Relaxed point defects in Gd3Y5O12 (P1)

Each is one defect in a periodic cell, named by the atoms that it adds and removes. Nearby atoms may have rearranged, and its site needn't be the most stable one. Unless it was free, the lattice is the bulk crystal's, which may come from another functional.

One interstitial Na atom (Gd12NaO48Y20, net moment 29 μB), relaxed in r2SCAN with the lattice free:
81
Lattice="6.1783 8.7393 -0.0056 -6.1698 4.3676 7.5717 -6.1581 4.3651 22.7168" pbc="T T T"
Gd 0.408 3.008 1.917
O 2.766 6.485 3.286
O -0.866 1.892 3.473
O 1.024 4.134 3.878
O 0.802 7.199 5.367
O 2.767 9.433 5.475
O -2.211 3.371 5.594
Gd 0.409 9.464 5.587
O -2.07 6.171 7.134
O 1.033 11.087 7.213
Y 3.269 10.75 7.279
Y 0.207 6.388 7.355
O -0.484 8.546 7.636
Gd -0.003 13.073 7.581
O 2.628 9.428 9.036
O -2.322 3.355 9.065
O -3.535 7.779 9.063
Y -2.67 5.598 9.229
Gd 0.399 9.971 9.183
O -4.882 5.157 9.334
O -0.298 5.436 9.446
O -0.87 11.88 9.386
O -0.631 8.718 10.786
Y -2.911 8.629 11.097
Y 0.183 12.965 11.115
O 1.269 10.956 11.192
O -2.324 6.413 11.33
Y -0.037 6.681 11.35
O -4.925 5.304 12.829
Gd 0.009 9.851 12.782
O -0.857 12.02 12.937
Y -6.178 7.204 12.972
Y -3.079 11.567 13.009
O -2.229 9.417 13.126
Gd -2.684 5.163 13.224
O -5.342 8.566 14.576
O 1.018 10.549 14.695
Y 0.406 12.795 14.653
O -2.045 6.708 14.778
O -6.8 6.041 14.93
Gd -3.09 8.723 15.135
O -3.699 11 15.139
O -3.579 4.202 15.206
Y -6.221 7.567 16.412
O -0.434 12.168 16.649
O -1.777 9.57 16.799
O -3.938 7.543 16.993
Gd -2.674 11.726 17.035
Gd -8.844 6.285 18.435
O -6.456 6.55 18.459
O -3.923 10.569 18.627
Y -5.95 4.248 18.675
Na -5.112 8.577 18.683
Y -2.432 8.6 18.688
O -2.052 12.886 19.016
O -8.49 7.27 20.476
O -3.932 7.663 20.469
O -1.824 9.733 20.492
O -6.455 9.419 20.552
Y -3.085 11.575 20.572
O -5.327 5.055 20.729
Y -6.212 7.145 20.703
O -5.289 12.127 20.712
O -2.239 12.965 22.152
Y -5.938 10.752 22.432
O -3.681 10.434 22.534
Y -2.912 15.126 22.502
O -6.812 6.618 22.753
Y -3.08 12.008 24.085
O -5.367 12.099 24.127
O -6.615 9.434 24.161
Gd -8.861 9.96 24.357
Y -5.735 14.316 24.439
O -3.408 14.227 24.54
O -9.86 8.674 25.94
Gd -5.744 10.742 25.98
O -7.986 10.841 26.348
Y -9.248 6.553 26.506
O -5.369 15.214 26.508
Gd -9.253 9.821 27.922
Y -8.852 12.813 29.798
